Relaxed crystal structures

Ti3Fe9Si4 (Cmmm), relaxed in r2SCAN:
{"group": "Cmmm", "cell": {"a": 15.882, "b": 7.942, "c": 5.63}, "sites": [["Fe", "4g", 0.1235, 0, 0], ["Ti", "4g", 0.3744, 0, 0], ["Ti", "4j", 0, 0.2487, 0.5], ["Ti", "4f", 0.25, 0.25, 0.5], ["Si", "4h", 0.1243, 0, 0.5], ["Si", "4h", 0.374, 0, 0.5], ["Si", "4i", 0, 0.2505, 0], ["Si", "4e", 0.25, 0.25, 0], ["Fe", "4k", 0, 0, 0.2434], ["Fe", "4l", 0, 0.5, 0.2501], ["Fe", "8o", 0.2482, 0, 0.2473], ["Fe", "16r", 0.125, 0.2472, 0.2466]]}
